Relaxed structures: amorphous Ge24Si13S63

A learned potential made each cell by melting and quenching, and set its density. DFT then relaxed only the atoms.

A cell of the glass (Ge19S50Si10), relaxed in r2SCAN-D3:
79
Lattice="13.0898 0 0 0 13.0898 0 0 0 13.0898" pbc="T T T"
Si 12.981 0.711 0.037
S 6.098 10.207 -0.001
S 1.973 7.337 0.139
S 1.994 0.859 0.38
S 6.558 6.807 0.557
Si 13.088 7.022 0.868
Ge 7.565 11.41 1.19
Si 5.985 4.911 1.336
S 12.192 8.741 1.742
S 7.59 3.576 1.8
S 12.369 12.832 1.854
Ge 1.481 12.778 2.222
S 6.175 12.825 2.16
S 12.821 5.583 2.411
S 2.547 10.882 2.359
S 9.184 10.738 2.551
S 5.159 5.127 3.304
S 9.491 6.858 3.426
Ge 11.698 7.28 3.387
S 9.299 1.284 3.487
Si 6.637 3.645 3.703
S 6.331 9.132 3.683
Ge 7.253 0.462 3.936
S 2.289 0.72 4.072
Ge 3.736 11.739 4.166
S 5.639 1.901 4.44
Ge 8.069 10.293 4.435
S 3.723 7.62 5.16
Ge 9.487 2.569 5.295
S 12.425 8.009 5.312
S 11.291 3.879 5.353
S 7.851 4.079 5.402
Si 5.693 8.326 5.54
Ge 9.099 7.164 5.615
S 7.371 12.079 5.573
S 9.328 9.391 6.014
S 2.091 10.801 5.961
Ge 0.759 1.146 6.058
Ge 0.529 6.141 6.223
S 6.948 6.771 6.232
S 1.977 3.038 6.596
Ge 10.45 5.378 6.896
Ge 3.266 9.037 6.872
S 9.625 1.121 6.99
S 5.364 9.738 7.117
Ge 2.297 12.531 7.415
S 4.573 0.635 7.6
Ge 1.894 7.388 8.043
Ge 3.469 2.634 8.134
S 12.181 5.944 8.067
S 4.768 4.429 8.223
S 9.171 4.285 8.399
Si 10.153 2.421 8.591
S 12.252 2.424 9.065
Ge 3.458 5.956 9.293
S 2.849 11.493 9.379
S 10.599 9.049 9.52
Si 4.06 0.111 9.693
S 7.285 10.377 9.801
S 1.151 8.363 9.963
S 2.869 1.837 10.14
S 8.072 6.7 10.216
S 9.439 1.544 10.402
S 1.899 4.934 10.588
S 4.6 7.392 10.584
Ge 8.727 8.806 10.628
Si 11.523 1.541 10.872
S 5.609 0.124 11.11
Si 1.108 6.753 11.357
S 12.397 12.736 11.355
S 6.022 4.039 11.537
Ge 6.309 6.273 11.479
Si 6.859 11.461 11.532
Ge 11.518 9.213 11.649
S 12.178 6.439 12.062
S 8.482 12.435 12.544
S 12.043 2.576 12.67
S 9.45 8.94 12.687
S 4.616 4.008 13.058

A cell of the glass (Ge19S50Si11), relaxed in r2SCAN-D3:
80
Lattice="13.1405 0 0 0 13.1405 0 0 0 13.1405" pbc="T T T"
S 0.222 3.087 0.098
S 8.016 1.783 0.547
Ge 4.801 7.714 0.491
Ge 1.121 5.043 0.572
S 12.619 6.552 0.571
S 9.861 4.726 0.88
S 9.66 8.172 0.909
Ge 4.161 0.793 1.032
S 9.113 11.793 1.015
S 2.763 8.301 1.783
S 6.285 8.906 1.907
Ge 11.178 12.983 1.86
S 5.07 5.711 1.978
Ge 9.996 9.956 2.144
Ge 8.993 6.487 2.318
S 12.012 10.781 2.362
S 3.086 12.424 2.447
S 1.741 4.774 2.671
Ge 3.139 6.469 2.948
Ge 6.496 7.128 3.178
S 10.834 6.621 3.672
S 9.652 3.182 4.004
S 8.731 9.676 3.968
Si 3.659 0.228 4.23
S 9.511 0.051 4.346
S 5.795 0.239 4.481
S 3.026 2.287 4.452
S 12.881 1.054 4.562
S 6.308 3.742 4.844
Ge 10.674 4.884 5
S 3.335 6.633 5.11
Ge 9.309 11.249 5.409
S 5.493 9.485 5.469
Si 11.248 0.193 5.616
Si 8.269 3.43 5.634
Ge 5.559 7.097 5.654
S 12.751 4.608 5.752
Si 5.996 1.873 5.862
S 2.711 12.579 5.982
S 11.393 11.298 6.236
Ge 12.825 2.47 6.295
Si 2.864 1.524 6.436
S 9.246 4.967 6.715
S 7.858 1.77 6.878
S 8.396 8.098 7.011
Si 6.87 9.628 7.012
S 7.845 11.52 7.058
S 11.102 1.504 7.299
S 4.645 1.979 7.495
S 1.406 2.391 7.693
S 2.409 9.443 7.981
Ge 0.006 9.297 8.656
S 6.391 5.615 8.791
Si 7.363 7.546 8.782
S 6.042 9.197 8.952
S 4.076 12.145 9.378
Ge 2.794 7.498 9.557
Si 2.637 10.602 9.77
S 0.629 11.305 10.013
S 0.462 7.486 10.081
Si 7.609 5.401 10.512
S 8.63 7.275 10.461
S 8.927 3.703 10.575
S 5.793 1.547 10.689
S 8.741 12.592 10.79
S 3.36 9.268 11.222
Si 4.429 13.095 11.241
S 12.25 3.676 11.605
S 10.996 10.016 11.608
Ge 7.222 0.521 12.019
Ge 11.228 5.724 12.022
Si 10.162 11.825 12.193
S 2.707 0.392 12.312
S 2.555 5.926 12.289
S 6.552 5.084 12.351
Ge 13.106 10.915 12.381
Ge 1.256 7.964 12.499
S 11.837 13.089 12.514
Ge 8.307 3.771 12.725
S 5.699 12.173 12.801

A cell of the glass (Ge19S50Si10), relaxed in r2SCAN-D3:
79
Lattice="13.0898 0 0 0 13.0898 0 0 0 13.0898" pbc="T T T"
S 12.651 7.217 0.118
S 2.691 5.348 0.249
S 5.391 7.549 0.265
Ge 8.025 13.053 0.275
S 9.082 7.487 0.473
S 9.686 11.58 0.494
Ge 0.856 0.12 0.761
S 12.149 1.393 0.987
S 8.613 1.999 0.962
S 10.8 4.496 1.201
Si 8.915 5.529 1.25
Ge 1.225 6.512 1.424
S 13.013 11.34 1.57
S 2.824 0.558 1.821
Ge 11.163 12.639 1.836
S 6.476 12.781 1.908
S 5.224 3.401 2.004
Ge 6.894 1.916 2.415
S 1.979 8.284 2.516
Ge 10.056 8.851 2.6
S 1.022 5.098 3.145
S 8.032 5.17 3.074
S 10.281 0.002 3.767
S 11.174 6.843 3.801
S 8.207 8.791 3.873
Ge 7.949 12.469 4.088
Ge 2.067 6.784 4.189
Ge 2.335 11.49 4.309
S 7.302 1.68 4.512
S 4.213 6.48 4.701
Ge 8.81 6.729 4.758
S 11.897 10.097 4.769
S 0.987 0.188 4.873
S 3.556 2.93 5.054
Si 12.064 8.016 5.312
S 4.152 12.329 5.427
Ge 2.823 0.968 5.822
S 0.891 7.391 5.971
Ge 7.089 4.417 6.44
Si 10.845 10.148 6.63
S 8.791 10.713 6.825
Ge 4.418 6.612 6.947
Ge 11.571 3.569 7.047
S 11.02 8.1 7.182
Ge 3.913 3.255 7.25
S 8.981 0.881 7.353
S 3.653 8.648 7.421
S 6.526 6.532 7.456
S 5.964 2.964 7.926
S 9.17 4.268 7.894
S 11.737 11.631 7.872
S 2.641 1.565 7.981
S 3.051 5.18 7.951
Si 9.679 12.121 8.161
S 12.763 5.127 8.279
Si 9.288 2.378 8.821
S 11.437 2.312 9.216
Si 3.849 8.948 9.497
S 5.954 12.77 9.508
S 3.02 10.925 9.607
Si 11.956 4.336 10.028
S 5.847 9.343 10.147
S 9.452 11.887 10.247
Si 4.909 11.225 10.516
S 8.205 2.238 10.605
S 2.75 7.577 10.725
Ge 7.698 0.054 10.864
S 10.499 5.626 10.884
S 4.861 4.89 11.15
S 0.077 3.998 11.725
S 1.733 0.317 11.792
Ge 7.217 7.03 11.934
S 5.274 1.713 11.99
Si 3.987 6.56 12.166
Si 11.752 5.369 12.605
S 4.747 11.444 12.628
S 7.713 4.713 12.668
Ge 3.696 0.343 12.862
Ge 5.636 3.738 12.932

A cell of the glass (Ge19S50Si10), relaxed in r2SCAN-D3:
79
Lattice="13.0898 0 0 0 13.0898 0 0 0 13.0898" pbc="T T T"
Ge 2.736 10.334 0.315
S 9.338 11.039 0.309
S 7.309 5.372 0.532
S 0.453 10.906 0.454
Ge 4.131 6.686 0.627
S 12.832 6.58 0.679
S 8.17 0.859 1.147
S 9.726 7.487 1.335
Si 3.009 2.681 1.462
S 11.275 3.743 1.514
S 1.674 1.029 1.654
S 2.498 7.788 1.861
Si 9.4 12.403 1.94
S 2.045 4.476 2.104
Si 7.993 6.563 2.152
S 4.889 2.581 2.419
S 11.408 12.994 2.393
Ge 12.672 5.154 2.707
S 3.277 10.923 2.751
S 6.591 8.056 2.867
Ge 5.16 12.44 3.441
Ge 3.37 8.671 3.77
S 8.334 5.434 3.915
S 8.73 11.866 3.915
Ge 1.388 11.656 3.996
Ge 10.443 0.125 4.374
S 0.962 9.121 4.449
S 3.378 0.487 4.702
Ge 4.352 2.844 4.678
Ge 7.127 7.084 4.798
S 10.019 2.246 4.913
S 6.432 1.837 5.175
S 0.436 2.777 5.394
S 5.49 11.028 5.389
S 5.436 6.453 6.07
S 11.764 12.826 6.117
Si 11.712 1.88 6.159
S 8.262 8.295 6.272
Si 4.05 12.221 6.252
Si 1.309 9.441 6.506
S 2.019 11.493 6.642
S 12.481 6.151 6.668
Ge 0.088 4.094 7.155
Ge 6.099 1.582 7.322
S 12.494 9.576 7.409
S 2.555 8.041 7.485
Ge 6.84 7.256 7.643
S 8.189 1.19 7.996
S 4.596 0.047 8.066
S 11.608 2.791 8.077
S 5.024 3.335 8.176
Ge 0.925 6.666 8.207
S 1.798 4.63 8.458
S 8.038 5.556 8.477
S 5.86 8.741 8.952
Ge 6.458 4.367 9.485
Ge 0.029 9.529 9.574
S 0.069 7.365 10.132
Ge 8.041 1.201 10.188
S 1.877 10.538 10.269
S 5.047 5.637 10.628
S 11.688 10.827 10.637
Ge 6.041 7.626 10.894
S 7.294 3.095 11.078
S 8.24 7.967 11.134
S 6.963 12.575 11.139
S 9.976 0.804 11.206
S 0.636 0.574 11.379
S 10.402 5.256 11.453
Si 0.423 11.552 11.548
S 0.399 4.004 11.825
S 4.76 8.567 12.402
S 3.402 2.579 12.455
S 3.709 12.288 12.456
Si 8.6 12.821 12.469
Ge 8.955 6.472 12.586
Si 2.319 0.719 12.709
Si 11.89 4.822 12.909
Ge 1.731 5.492 12.994

A cell of the glass (Ge19S49Si10), relaxed in r2SCAN-D3:
78
Lattice="13.0326 0 0 0 13.0326 0 0 0 13.0326" pbc="T T T"
Ge 8.34 7.852 0.136
S 4.21 10.866 0.579
Ge 0.842 12.095 0.723
Ge 6.215 5.217 0.848
S 10.064 6.62 0.802
S 2.91 7.381 0.969
S 11.696 12.588 0.995
S 8.065 4.091 1.346
S 7.532 9.316 1.612
S 2.048 0.671 1.743
Ge 11.459 1.668 1.703
Ge 2.966 9.445 1.806
Ge 3.987 12.702 1.809
S 0.91 10.261 2.021
S 5.527 5.796 2.851
Si 3.704 6.894 2.891
Ge 7.077 12.462 2.859
S 12.841 2.663 3.139
S 10.844 9.173 3.211
Ge 8.679 9.08 3.499
S 10.021 1.31 3.552
S 3.963 8.874 3.718
S 4.893 12.756 3.77
S 2.314 5.703 3.973
S 6.855 3.236 4.25
Ge 7.818 1.241 4.455
S 7.985 7.291 4.541
S 8.143 11.069 4.538
Si 11.319 2.686 4.705
S 10.312 4.475 5.003
S 0.465 8.5 5.101
Si 11.678 9.536 5.174
Ge 1.387 10.662 5.227
S 3.563 2.787 5.476
S 12.256 11.512 5.576
Si 3.245 4.867 5.748
Si 5.591 3.324 5.961
S 5.158 11.891 6.216
S 5.213 5.42 6.355
S 11.962 1.764 6.479
Ge 8.607 7.794 6.629
Ge 7.128 10.998 6.641
S 10.34 9.169 6.829
Ge 8.314 1.308 6.893
S 1.72 5.53 7.099
Ge 10.796 5.114 7.283
S 6.888 8.983 7.51
S 6.353 2.212 7.606
S 2.569 10.066 7.553
S 2.436 0.42 7.714
S 8.618 5.925 7.744
Ge 10.266 2.61 7.829
S 8.444 12.285 7.86
Ge 4.011 11.844 8.33
S 0.103 8.216 8.784
Ge 2.053 4.538 9.078
Si 1.307 9.909 9.244
S 3.881 3.324 9.33
Si 2.447 1.7 9.36
S 0.638 2.857 9.431
S 10.707 1.216 9.691
S 0.049 11.578 9.784
S 11.436 5.887 10.597
Si 0.185 7.077 10.571
S 2.015 6.011 10.778
S 8.477 3.917 10.887
S 2.62 9.912 10.955
S 2.902 0.656 11.197
Ge 9.805 2.211 11.41
S 9.38 8.76 11.422
Ge 1.582 11.871 11.365
Si 10.904 7.386 12.04
S 12.835 8.248 12.314
S 6.54 6.816 12.361
S 8.188 1.089 12.54
Si 7.451 3.097 12.594
S 5.353 3.523 12.657
S 11.23 3.041 13.023

A cell of the glass (Ge19S51Si11), relaxed in r2SCAN-D3:
81
Lattice="13.1968 0 0 0 13.1968 0 0 0 13.1968" pbc="T T T"
Ge 2.916 4.928 0.003
S 10.525 3.661 0.213
S 12.562 8.785 0.629
Si 8.219 12.317 0.6
Ge 2.843 12.194 0.659
Ge 5.65 5.516 0.988
S 2.905 8.969 1.103
S 4.982 1.625 1.194
Ge 1.196 7.554 1.159
Ge 8.56 7.444 1.341
S 8.775 0.967 1.384
S 6.269 7.669 1.379
S 0.316 12.049 1.384
S 7.242 4.088 1.589
Ge 9.268 9.839 1.636
S 3.753 5.184 2.073
S 7.4 11.018 2.09
Si 12.765 10.109 2.272
S 0.792 6.193 2.817
S 9.653 6.198 2.838
Ge 4.186 12.931 2.761
S 12.042 1.769 2.993
S 2.481 1.288 3.143
Ge 0.511 0.312 3.179
S 10.848 10.179 3.213
S 0.915 9.626 3.774
Ge 5.567 7.841 3.947
S 6.298 5.631 4.226
Si 8.199 6.509 4.379
Ge 12.966 7.604 4.399
S 7.783 8.569 4.372
S 9.591 12.757 4.613
Si 11.346 0.763 4.757
S 13.06 12.719 5.154
S 3.68 4.831 5.903
S 7.107 1.633 6.02
S 6.85 11.155 6.036
S 9.129 5.666 6.087
S 3.799 13.038 6.124
Si 9.032 0.718 6.289
S 10.653 2.112 6.276
S 1.304 7.454 6.384
Ge 5.943 13.075 6.72
Si 2.022 5.538 7.036
S 9.706 9.492 7.068
S 0.343 4.321 7.156
S 5.849 7.451 7.248
Ge 12.396 6.413 7.284
Si 4.739 5.618 7.588
Ge 7.578 6.101 7.626
Si 8.247 10.953 7.63
S 12.979 10.19 7.996
Si 3.626 12.282 8.134
S 9.066 12.863 8.16
S 6.329 4.365 8.263
S 3.382 10.161 8.283
S 3.095 5.934 8.885
S 5.505 12.947 8.899
Ge 9.245 8.764 9.125
Si 1.505 10.777 9.076
S 1.809 12.895 9.063
S 8.887 6.604 9.347
S 7.483 10.09 9.433
S 12.946 6.686 9.577
Ge 12.628 8.808 9.741
S 10.701 9.341 10.686
S 0.996 9.91 11.003
S 4.359 1.757 11.149
S 7.815 2.882 11.654
Ge 3.334 8.961 11.992
S 3.685 11.302 12.04
S 7.019 12.627 12.039
S 4.861 5.216 12.111
Ge 6.144 1.426 12.406
S 1.357 6.351 12.488
S 8.679 6.395 12.545
Ge 9.853 1.574 12.563
Ge 3.101 1.396 12.995
S 1.675 3.089 13.015
S 9.814 11.095 13.069
Si 8.587 4.34 13.172
